Relaxed structures from a DFT study of an O vacancy near the interface of amorphous Al2O3 on amorphous InGa3Zn2O8

They can include metastable forms and reference structures, such as a clean host or a free molecule. Learned potentials proposed many of the starting structures, and made any amorphous part.

A periodic cell (Al52Ga30In10O157Zn20, charge +2), relaxed in r2SCAN:
269
Lattice="11 0 0 0 11 0 0 0 25.3497" pbc="T T T"
Ga 8.359 3.921 0.182
O 7.805 9.329 0.332
O 0.441 9.95 0.355
In 2.501 3.785 0.452
Zn 7.206 0.254 0.563
Zn 3.658 0.49 0.716
Ga 3.524 7.203 0.671
O 5.5 7.212 0.78
O 9.067 5.599 0.861
Ga 9.673 9.257 0.854
Ga 5.539 5.167 1.044
O 1.7 7.679 1.129
O 5.745 3.164 1.203
O 3.684 5.416 1.229
In 0.125 6.214 1.18
O 3.044 2.151 1.658
O 0.303 1.1 1.783
Zn 10.737 2.932 1.832
O 8.823 3.17 1.805
Zn 8.269 6.908 1.839
O 3.495 9.808 1.802
Zn 1.586 9.5 1.979
O 6.213 0.355 2.242
O 10.01 7.871 2.189
O 9.047 10.545 2.161
O 0.802 4.487 2.303
Ga 6.02 2.122 2.652
O 6.145 5.284 2.855
O 7.365 7.936 3.067
Ga 10.361 0.353 3.192
Zn 8.126 4.134 3.309
Ga 2.834 2.033 3.448
In 7.36 9.981 3.399
Ga 4.044 9.988 3.529
O 0.466 9.802 3.598
O 4.623 2.621 3.871
O 0.937 6.77 3.908
Ga 10.651 8.085 3.919
O 7.239 2.51 3.99
Zn 4.653 4.687 3.963
O 2.934 0.354 4.113
Ga 1.271 4.856 4.056
Ga 6.754 6.607 4.135
O 10.059 1.772 4.345
O 1.784 3.002 4.543
O 5.578 9.78 4.454
O 8.192 5.533 4.631
O 3.05 5.308 4.833
O 3.158 8.823 4.879
O 8.615 10.66 4.951
Zn 1.743 10.251 5.108
Ga 8.316 1.525 5.175
O 5.387 7.127 5.203
Zn 2.329 7.135 5.265
Ga 5.452 2.485 5.58
O 9.907 7.988 5.557
O 5.815 4.29 5.705
O 0.432 4.71 5.759
Zn 10.675 2.901 5.856
Ga 4.825 8.786 5.947
O 6.634 1.183 6.119
O 8.759 2.805 6.537
In 2.397 3.858 6.546
Zn 4.736 5.886 6.506
Zn 10.607 6.338 6.522
In 7.701 4.821 6.637
O 0.661 10.275 6.642
O 3.994 2.416 6.746
In 9.043 9.521 6.702
O 4.486 10.398 6.926
O 1.436 7.125 7.053
O 6.973 9.138 7.143
Ga 6.246 10.822 7.329
O 0.924 2.489 7.442
O 9.248 5.687 7.637
Zn 1.478 0.627 7.711
O 6.247 6.036 7.747
O 4.22 7.984 7.719
Ga 0.884 8.732 7.712
O 3.552 5.097 7.803
O 8.861 0.133 8.133
O 10.148 8.631 8.338
Ga 4.403 1.889 8.455
In 8.037 2.097 8.508
Ga 3.828 9.746 8.605
O 6.082 1.116 8.7
O 3.104 0.673 8.838
O 7.129 3.959 8.824
Zn 2.921 6.72 8.787
In 6.158 7.83 8.857
O 2.042 9.365 8.932
Ga 5.407 4.806 8.986
Ga 0.37 2.722 9.242
Zn 8.861 5.036 9.399
O 9.632 3.155 9.566
O 5.422 9.679 9.613
O 0.261 0.844 9.669
O 4.504 3.262 9.675
O 1.61 3.945 9.83
Ga 9.539 7.871 9.887
Ga 9.588 10.946 9.863
O 4.83 6.281 10.005
O 7.796 7.365 9.996
Zn 1.907 10.994 10.343
O 10.047 6.218 10.482
Zn 6.239 0.204 10.575
O 8.174 0.995 10.569
O 2.033 6.931 10.562
Ga 3.074 3.327 10.844
O 9.867 9.445 10.939
In 0.761 5.371 11.232
O 3 9.792 11.314
O 2.432 1.718 11.47
In 9.155 2.575 11.716
Ga 4.479 6.341 11.826
Zn 7.905 6.345 11.76
Ga 2.198 8.277 11.864
O 5.29 1.024 12.05
O 3.528 4.662 12.046
O 10.996 3.521 12.074
O 8.17 4.449 12.081
O 6.117 6.917 12.409
Zn 3.661 0.144 12.537
O 10.284 1.014 12.771
Ga 1.059 1.529 12.761
Ga 9.89 9.117 12.827
O 3.488 7.461 12.958
O 8.525 7.869 12.959
O 0.645 8.323 12.973
O 0.693 5.641 13.31
Ga 6.178 1.861 13.392
O 1.948 0.04 13.482
Ga 6.765 8.264 13.54
O 8.028 2.103 13.603
O 5.987 3.678 13.635
Zn 4.101 4.105 13.776
Al 7.82 4.106 13.798
O 6.58 10.06 13.761
Al 0.173 4.059 13.866
O 1.391 2.767 14.019
Al 0.728 7.075 14.274
O 9.732 10.027 14.421
Ga 9.451 0.933 14.571
O 9.528 4.025 14.561
O 7.507 5.623 14.762
Al 3.76 7.522 14.812
O 4.215 5.715 14.984
O 5.528 1.376 15.111
O 5.783 7.632 15.075
O 3.399 9.326 15.075
Al 2.023 10.482 15.127
O 2.114 6.842 15.279
O 10.355 7.295 15.319
Al 6.493 10.859 15.304
O 3.317 3.439 15.512
Al 5.889 5.802 15.6
Al 8.792 6.507 15.706
Al 1.521 2.513 15.8
O 0.84 4.303 15.815
Al 2.548 5.149 15.831
O 8.089 0.377 15.904
O 10.566 1.914 15.857
Al 9.979 9.008 15.929
O 2.341 0.956 16.038
O 0.707 9.669 16.041
O 8.293 8.232 16.072
Al 4.827 2.71 16.168
Al 9.851 3.58 16.355
O 5.86 4.141 16.457
O 5.772 9.826 16.511
Al 6.618 8.23 16.717
Al 4.103 9.386 16.721
O 8.16 2.889 16.939
O 9.048 5.201 16.911
O 4.111 7.667 16.988
O 6.737 6.387 17.16
Al 7.376 4.439 17.347
Al 8.055 1.231 17.461
O 2.645 5.312 17.577
O 4.396 1.973 17.671
O 1.633 2.593 17.749
O 2.964 10.213 17.663
Al 1.206 9.647 17.776
Al 2.772 1.047 17.91
Al 2.942 6.983 18.113
O 10.28 9.144 18.123
O 10.41 3.499 18.176
O 1.491 7.977 18.243
O 6.625 0.657 18.327
Al 1.298 4.351 18.35
O 6.925 8.56 18.446
O 9.443 0.839 18.488
Al 0.009 1.831 18.515
O 0.986 0.249 18.578
O 0.233 5.747 18.626
Al 9.561 5.078 18.936
Al 7.35 6.858 18.898
Al 10.838 7.464 18.943
O 9.091 6.884 19.046
O 7.597 4.799 19.074
Al 5.225 1.595 19.225
Al 6.475 10.109 19.336
Al 9.535 10.267 19.35
O 4.833 9.402 19.635
O 3.495 0.969 19.679
O 3.604 6.784 19.721
O 2.021 4.25 20.06
O 6.104 6.492 20.115
O 0.558 1.949 20.235
O 6.046 2.957 20.157
O 8.032 10.045 20.225
Al 1.054 0.208 20.474
Al 6.26 4.744 20.527
O 5.838 0.501 20.64
Al 5.001 7.86 20.568
O 2.16 9.794 20.576
O 9.855 4.746 20.679
O 0.223 7.559 20.679
Al 3.846 10.485 20.657
Al 3.046 5.525 20.804
O 10.501 10.397 20.79
Al 1.407 3.063 21.239
O 4.479 4.665 21.439
Al 6.677 1.86 21.481
Al 0.109 5.877 21.518
Al 1.781 8.195 21.491
O 6.256 8.621 21.72
O 3.658 8.233 21.777
O 1.873 6.297 21.871
Al 7.674 9.58 21.896
O 8.35 2.366 21.994
Al 8.973 4.223 22.149
O 7.277 4.897 22.067
O 1.08 0.471 22.287
O 2.78 2.48 22.262
O 0.498 4.007 22.384
O 3.99 10.947 22.481
Al 10.699 10.232 22.592
Al 4.223 3.414 22.667
O 9.168 9.084 22.733
O 9.878 6.053 22.806
O 7.228 0.117 22.89
O 5.7 2.434 22.872
Al 2.566 0.857 23.044
O 0.91 8.907 23
Al 4.352 8.024 23.334
Al 8.564 1.403 23.502
Al 6.654 5.802 23.463
O 5.103 6.491 23.515
Al 5.481 10.854 23.461
Al 9.333 7.506 23.564
O 9.355 3.741 23.944
O 10.047 0.48 23.954
Al 0.124 4.008 24.066
O 7.655 7.145 24.1
O 5.427 9.223 24.176
O 4.115 3.492 24.439
O 2.975 8.058 24.466
O 2.225 0.602 24.73
Al 1.184 8.472 24.715
Al 5.752 2.609 24.779
O 7.607 1.972 24.911
O 6.685 4.631 24.872
O 5.271 0.818 24.953
O 1.076 5.191 24.958
O 10.406 7.827 24.954
O 0.582 2.658 25.132
Al 6.563 8.207 25.055
Al 0.511 0.819 25.3

A periodic cell (Al52Ga30In10O157Zn20, charge +2), relaxed in r2SCAN:
269
Lattice="11 0 0 0 11 0 0 0 25.3497" pbc="T T T"
Ga 8.444 4.042 0.295
O 0.303 9.946 0.348
In 2.485 3.937 0.442
O 7.761 9.35 0.408
Zn 3.515 0.689 0.615
Zn 7.376 0.269 0.714
Ga 3.496 7.408 0.759
Ga 9.578 9.133 0.944
Ga 5.451 4.946 1.045
O 3.712 5.566 1.103
O 5.748 3.091 1.223
O 9.085 5.544 1.212
O 1.667 7.767 1.185
In 0.1 6.266 1.263
O 5.307 7.826 1.321
O 3.015 2.302 1.648
O 8.994 2.884 1.611
O 3.383 10 1.626
Zn 10.933 2.934 1.662
O 0.372 1.063 1.761
Zn 1.53 9.673 1.961
O 8.968 10.652 2.159
O 0.915 4.48 2.267
O 9.997 7.888 2.317
O 6.046 0.318 2.394
Ga 6.018 2.154 2.72
O 6.001 5.537 2.719
Zn 8.499 6.336 2.887
Ga 4.388 10.431 3.058
Ga 10.335 0.447 3.162
Ga 5.766 7.406 3.183
O 7.506 7.9 3.266
Ga 2.863 2.114 3.445
Zn 8.812 3.601 3.358
In 7.467 9.921 3.5
O 0.459 9.928 3.607
O 7.329 2.448 3.917
O 4.643 2.722 3.882
O 0.919 6.693 3.893
O 3.176 0.411 4.045
Ga 10.794 8.151 3.962
Ga 1.266 4.784 4.065
Zn 4.816 4.845 4.09
O 5.46 9.363 4.061
O 9.978 1.906 4.29
O 8.785 5.157 4.403
O 1.707 2.906 4.555
O 3.029 5.188 4.84
O 5.114 7.037 4.924
O 2.913 8.734 4.952
Zn 1.884 10.336 5.013
O 8.712 10.683 4.974
Ga 8.273 1.499 5.229
Zn 2.299 6.994 5.3
Ga 5.422 2.473 5.598
O 10.078 8.035 5.617
O 5.91 4.247 5.695
Ga 4.576 8.72 5.741
O 0.488 4.681 5.808
O 6.544 1.052 5.947
Zn 10.649 2.92 5.912
In 7.811 4.927 6.294
O 8.703 2.792 6.545
Zn 4.814 5.969 6.503
Zn 10.663 6.318 6.529
In 2.417 3.87 6.569
O 0.76 10.291 6.588
O 3.977 2.397 6.741
In 9.159 9.557 6.738
O 4.526 10.325 6.76
O 1.471 7.037 7.144
O 7.122 9.147 7.13
Ga 6.257 10.752 7.288
O 0.932 2.488 7.453
O 9.225 5.674 7.536
O 4.296 7.92 7.599
Ga 0.956 8.723 7.632
Zn 1.509 0.645 7.668
O 6.362 5.997 7.655
O 3.655 5.084 7.784
O 8.942 0.206 8.114
O 10.246 8.684 8.366
Ga 4.416 1.88 8.45
In 8.043 2.159 8.54
Ga 3.873 9.697 8.469
O 6.114 1.128 8.589
In 6.246 7.817 8.733
O 3.155 0.606 8.768
Zn 2.933 6.7 8.769
O 2.135 9.271 8.888
Ga 5.453 4.804 8.953
O 7.133 3.971 9.061
Ga 0.393 2.709 9.258
Zn 8.799 5.076 9.31
O 5.483 9.701 9.448
O 9.664 3.175 9.561
O 0.313 0.831 9.683
O 4.508 3.244 9.656
O 1.635 3.943 9.819
Ga 9.622 10.961 9.849
O 4.87 6.304 9.943
Ga 9.585 7.883 9.875
O 7.834 7.377 9.959
Zn 1.962 10.94 10.283
O 10.069 6.199 10.396
Zn 6.257 0.204 10.508
O 8.183 0.997 10.549
O 2.076 6.895 10.581
Ga 3.096 3.325 10.834
O 9.875 9.455 10.938
In 0.753 5.36 11.211
O 3.026 9.768 11.307
O 2.456 1.706 11.447
In 9.153 2.592 11.699
Zn 7.912 6.337 11.722
Ga 4.492 6.347 11.767
Ga 2.212 8.26 11.863
O 5.318 0.997 12.01
O 3.567 4.66 12.024
O 0.017 3.5 12.061
O 8.207 4.464 12.114
O 6.128 6.906 12.383
Zn 3.664 0.152 12.505
Ga 1.062 1.527 12.727
O 10.282 1.015 12.761
Ga 9.893 9.116 12.817
O 3.511 7.444 12.944
O 8.535 7.857 12.942
O 0.652 8.315 12.97
O 0.671 5.629 13.296
Ga 6.184 1.847 13.365
O 1.954 0.039 13.463
Ga 6.771 8.245 13.525
O 8.031 2.093 13.596
O 5.994 3.662 13.635
Zn 4.114 4.117 13.764
Al 7.825 4.097 13.808
O 6.581 10.038 13.757
Al 0.17 4.043 13.858
O 1.377 2.743 14.017
Al 0.721 7.06 14.264
O 9.73 10.021 14.415
Ga 9.451 0.93 14.557
O 9.53 4.007 14.574
O 7.507 5.61 14.776
Al 3.758 7.5 14.786
O 4.215 5.701 14.996
O 5.522 1.363 15.086
O 5.778 7.618 15.067
O 3.381 9.301 15.067
Al 2.012 10.47 15.103
O 2.113 6.82 15.262
O 10.354 7.283 15.322
Al 6.488 10.849 15.291
O 3.313 3.427 15.5
Al 5.888 5.79 15.606
Al 8.792 6.494 15.713
Al 1.514 2.495 15.796
O 0.835 4.287 15.814
Al 2.542 5.131 15.834
O 8.082 0.368 15.9
O 10.56 1.895 15.873
Al 9.971 8.999 15.92
O 2.333 0.933 16.036
O 0.703 9.658 16.034
Al 4.826 2.698 16.147
O 8.287 8.219 16.067
Al 9.857 3.57 16.364
O 5.86 4.126 16.461
O 5.759 9.823 16.503
Al 6.607 8.224 16.702
Al 4.089 9.368 16.703
O 9.048 5.191 16.928
O 8.162 2.881 16.955
O 4.112 7.657 17.009
O 6.73 6.38 17.165
Al 7.371 4.428 17.36
Al 8.056 1.218 17.456
O 2.628 5.301 17.583
O 4.393 1.964 17.656
O 1.628 2.575 17.75
O 2.971 10.194 17.676
Al 1.201 9.631 17.764
Al 2.766 1.032 17.9
Al 2.937 6.97 18.123
O 10.265 9.13 18.122
O 10.409 3.485 18.194
O 1.478 7.96 18.237
O 6.622 0.664 18.335
Al 1.302 4.328 18.379
O 6.917 8.565 18.43
O 9.426 0.808 18.504
Al 0 1.807 18.518
O 0.986 0.223 18.58
O 0.233 5.723 18.696
Al 7.337 6.86 18.89
Al 10.83 7.456 18.949
Al 9.545 5.064 18.955
O 9.079 6.876 19.042
O 7.578 4.792 19.092
Al 5.209 1.62 19.219
Al 6.462 10.108 19.317
Al 9.493 10.226 19.363
O 3.479 0.98 19.671
O 3.574 6.772 19.743
O 4.856 9.379 19.724
O 2.049 4.217 20.085
O 6.089 6.499 20.111
O 0.56 1.928 20.232
O 5.984 2.991 20.203
O 7.983 9.991 20.264
Al 1.048 0.171 20.465
O 5.797 0.52 20.626
Al 6.253 4.773 20.575
Al 4.97 7.827 20.622
O 2.201 9.773 20.629
O 9.783 4.758 20.709
O 0.203 7.579 20.686
Al 3.872 10.532 20.664
Al 3.009 5.532 20.846
O 10.486 10.364 20.779
Al 1.384 3.045 21.258
Al 6.64 1.858 21.499
Al 0.047 5.898 21.511
Al 1.767 8.175 21.539
O 4.464 4.765 21.577
O 1.804 6.274 21.889
O 3.654 8.077 21.872
O 6.213 8.499 21.864
Al 7.611 9.53 21.945
O 8.292 2.413 22.04
Al 8.918 4.283 22.209
O 7.208 4.977 22.163
O 1.053 0.458 22.26
O 2.769 2.486 22.304
O 0.451 3.993 22.382
O 3.986 10.931 22.497
Al 10.663 10.22 22.584
Al 4.208 3.428 22.715
O 7.175 0.122 22.85
O 9.825 6.082 22.805
O 9.13 9.081 22.768
O 5.666 2.423 22.891
Al 2.534 0.833 23.02
O 0.86 8.894 23.024
Al 4.385 8.131 23.428
Al 8.502 1.368 23.496
Al 5.459 10.916 23.532
Al 6.676 5.871 23.621
Al 9.323 7.519 23.628
O 10.011 0.496 23.908
O 9.313 3.83 23.999
Al 0.093 4.023 24.063
O 5.25 6.751 24.12
O 7.702 7.163 24.277
O 5.442 9.319 24.265
O 4.164 3.582 24.485
O 2.95 8.164 24.503
O 2.113 0.56 24.673
Al 5.785 2.573 24.785
Al 1.141 8.505 24.758
O 7.553 1.868 24.914
O 5.168 0.886 24.975
O 6.721 4.626 24.96
O 1 5.226 24.974
O 10.396 7.771 25.019
O 0.58 2.648 25.075
Al 0.421 0.791 25.246
Al 6.477 8.207 25.196

A periodic cell (Al52Ga30In10O157Zn20), relaxed in r2SCAN:
269
Lattice="11 0 0 0 11 0 0 0 25.3497" pbc="T T T"
Ga 8.36 3.909 0.237
O 7.866 9.363 0.226
O 0.307 9.885 0.325
In 2.497 3.844 0.398
Zn 7.534 0.301 0.72
Zn 3.616 0.601 0.716
O 5.562 7.178 0.74
Ga 5.521 5.157 0.927
Ga 9.582 9.084 0.953
O 3.669 5.405 1.121
Ga 3.429 7.288 1.056
O 5.776 3.151 1.188
O 8.895 5.474 1.178
O 1.504 7.703 1.234
In 10.929 6.173 1.27
O 8.985 2.837 1.617
O 2.982 2.247 1.674
Zn 10.931 2.876 1.729
O 0.35 0.994 1.768
O 3.368 10.002 1.835
Zn 1.476 9.655 1.941
O 8.977 10.554 2.14
O 6.248 0.345 2.2
O 0.738 4.492 2.378
O 9.821 7.79 2.365
Ga 6.053 2.099 2.627
O 6.022 5.503 2.731
Zn 8.169 6.433 2.781
O 7.083 8.028 2.957
Ga 5.397 7.313 3.063
Ga 10.284 0.382 3.166
Zn 8.682 3.742 3.259
Ga 2.813 2.114 3.469
In 7.293 9.985 3.472
O 0.372 9.834 3.597
Ga 3.919 10.152 3.564
Zn 2.983 7.198 3.849
O 7.299 2.481 3.925
O 4.657 2.56 3.86
Zn 4.821 4.623 3.91
O 1.049 6.807 3.858
Ga 10.722 8.065 3.972
Ga 1.304 4.916 4.1
O 2.794 0.464 4.2
O 10.032 1.865 4.283
O 8.691 5.293 4.309
O 5.459 9.915 4.477
O 1.762 3.042 4.594
O 3.152 5.295 4.632
O 3.017 8.923 4.832
O 8.659 10.698 4.922
O 5.207 7.264 5.056
Zn 1.598 10.266 5.118
Ga 8.322 1.552 5.196
Ga 5.476 2.487 5.572
O 5.892 4.287 5.619
O 10.038 8.019 5.646
Zn 10.701 2.971 5.841
O 0.525 4.765 5.83
Ga 4.619 8.824 5.924
O 6.659 1.195 6.116
In 7.786 5.033 6.22
Zn 4.755 5.948 6.341
O 8.764 2.898 6.482
In 2.438 3.898 6.537
Zn 10.737 6.358 6.635
O 4.032 2.448 6.736
In 9.122 9.599 6.698
O 0.601 10.282 6.71
O 4.491 10.435 6.954
O 7.087 9.199 7.207
Ga 6.266 10.828 7.327
O 0.945 2.496 7.432
O 9.168 5.772 7.504
O 1.315 7.053 7.539
O 6.28 6.057 7.6
Zn 1.502 0.633 7.73
O 3.656 5.119 7.72
O 4.199 8.042 7.731
Ga 0.851 8.75 7.822
O 8.893 0.289 8.061
Ga 4.428 1.924 8.45
In 8.026 2.223 8.455
O 10.1 8.877 8.491
Ga 3.845 9.777 8.641
O 6.106 1.154 8.682
Zn 2.887 6.714 8.725
In 6.174 7.838 8.756
O 3.126 0.734 8.865
Ga 5.41 4.852 8.875
O 7.097 4.014 8.995
O 2.038 9.494 8.957
Ga 0.355 2.752 9.208
Zn 8.757 5.135 9.258
O 9.633 3.235 9.532
O 4.484 3.31 9.644
O 5.456 9.694 9.617
O 0.255 0.887 9.704
O 1.605 3.966 9.821
Ga 9.595 10.941 9.777
O 4.838 6.312 9.935
Ga 9.491 7.914 9.933
O 7.769 7.32 9.972
Zn 1.917 0.042 10.357
O 10.054 6.238 10.386
Zn 6.286 0.234 10.543
O 8.2 1.006 10.546
O 2.123 6.918 10.646
Ga 3.076 3.353 10.819
O 9.793 9.485 10.994
In 0.739 5.403 11.195
O 2.999 9.816 11.341
O 2.452 1.751 11.503
In 9.152 2.588 11.666
Zn 7.843 6.305 11.731
Ga 4.425 6.371 11.744
Ga 2.203 8.302 11.902
O 5.321 1.026 12.045
O 3.54 4.672 12.039
O 10.992 3.533 12.053
O 8.194 4.451 12.128
O 6.075 6.896 12.399
Zn 3.677 0.179 12.529
O 10.29 1.05 12.805
Ga 1.066 1.545 12.773
Ga 9.857 9.112 12.846
O 3.503 7.474 12.978
O 8.507 7.835 12.96
O 0.636 8.336 12.999
O 0.663 5.647 13.302
Ga 6.189 1.859 13.396
O 1.968 0.064 13.501
Ga 6.743 8.234 13.527
O 8.034 2.104 13.613
O 5.992 3.67 13.676
Al 0.146 4.058 13.82
Zn 4.112 4.133 13.766
Al 7.832 4.088 13.823
O 6.578 10.031 13.771
O 1.367 2.792 14.039
Al 0.725 7.07 14.28
O 9.724 10.022 14.44
Ga 9.456 0.94 14.575
O 9.542 4.018 14.589
O 7.512 5.606 14.788
Al 3.764 7.504 14.809
O 4.218 5.705 15.016
O 5.529 1.356 15.11
O 5.785 7.613 15.088
O 3.397 9.305 15.094
Al 2.032 10.477 15.135
O 2.115 6.819 15.28
O 10.357 7.285 15.335
Al 6.497 10.84 15.307
O 3.32 3.431 15.514
Al 5.894 5.788 15.621
Al 8.796 6.495 15.725
Al 1.513 2.509 15.816
O 8.088 0.371 15.91
O 10.574 1.902 15.878
O 0.851 4.292 15.901
Al 2.555 5.138 15.863
Al 9.981 8.999 15.946
O 2.339 0.95 16.049
O 0.712 9.661 16.044
O 8.298 8.218 16.091
Al 4.83 2.697 16.162
Al 9.876 3.572 16.378
O 5.864 4.124 16.478
O 5.776 9.807 16.516
Al 6.625 8.214 16.737
Al 4.11 9.361 16.734
O 9.054 5.187 16.93
O 8.171 2.872 16.956
O 4.122 7.65 17.028
O 6.744 6.373 17.176
Al 7.386 4.421 17.36
Al 8.059 1.21 17.475
O 2.666 5.305 17.612
O 4.404 1.948 17.663
O 2.969 10.199 17.663
O 1.639 2.567 17.776
Al 1.214 9.628 17.776
Al 2.777 1.03 17.917
O 10.28 9.122 18.119
O 10.416 3.475 18.203
Al 2.953 6.978 18.159
O 1.492 7.962 18.241
O 6.633 0.617 18.335
Al 1.285 4.34 18.34
O 9.457 0.82 18.492
Al 0.022 1.808 18.544
O 6.935 8.543 18.464
O 0.994 0.216 18.595
O 0.218 5.737 18.602
Al 7.34 6.84 18.931
Al 9.56 5.063 18.959
Al 10.846 7.444 18.964
O 7.605 4.781 19.084
O 9.087 6.871 19.091
Al 5.236 1.561 19.213
Al 6.474 10.065 19.383
Al 9.552 10.251 19.357
O 3.498 0.945 19.674
O 4.826 9.348 19.678
O 3.549 6.799 19.793
O 6.066 2.909 20.137
O 1.976 4.24 20.076
O 6.054 6.441 20.095
O 8.054 10.067 20.236
O 0.565 1.898 20.263
Al 1.082 0.151 20.492
Al 6.245 4.7 20.524
O 5.812 0.461 20.628
O 2.203 9.744 20.609
O 9.874 4.704 20.688
O 0.279 7.504 20.689
Al 5 7.827 20.663
Al 3.88 10.482 20.681
Al 3.03 5.489 20.83
O 10.534 10.327 20.79
Al 1.396 3.032 21.259
O 4.462 4.594 21.394
Al 6.669 1.81 21.486
Al 0.126 5.835 21.548
Al 1.825 8.146 21.549
O 6.347 8.56 21.648
O 1.885 6.239 21.941
O 3.681 8.178 21.916
Al 7.707 9.552 21.902
O 8.348 2.328 21.989
O 7.279 4.872 22.036
Al 8.963 4.197 22.155
O 1.104 0.397 22.297
O 2.773 2.437 22.265
O 0.494 3.972 22.412
O 4.01 10.921 22.492
Al 10.723 10.169 22.61
Al 4.223 3.379 22.662
O 9.195 9.045 22.735
O 5.712 2.437 22.848
O 9.868 6.034 22.79
O 7.199 0.077 22.863
Al 2.578 0.812 23.068
O 0.913 8.821 23.062
Al 6.656 5.758 23.448
Al 8.532 1.335 23.48
O 5.075 6.363 23.463
Al 4.277 7.881 23.52
Al 5.469 10.773 23.53
Al 9.32 7.468 23.577
O 10.04 0.461 23.905
O 9.319 3.759 23.957
Al 0.081 3.967 24.087
O 7.649 7.099 24.074
O 5.446 9.122 24.172
O 4.108 3.459 24.423
O 2.175 0.528 24.732
O 2.953 7.984 24.684
Al 5.761 2.557 24.764
O 6.694 4.559 24.819
Al 1.133 8.376 24.807
O 5.17 0.828 24.912
O 7.582 1.891 24.878
O 0.945 5.164 25.031
O 10.339 7.703 25.02
O 0.584 2.594 25.093
Al 6.645 8.187 25.096
Al 0.457 0.742 25.262
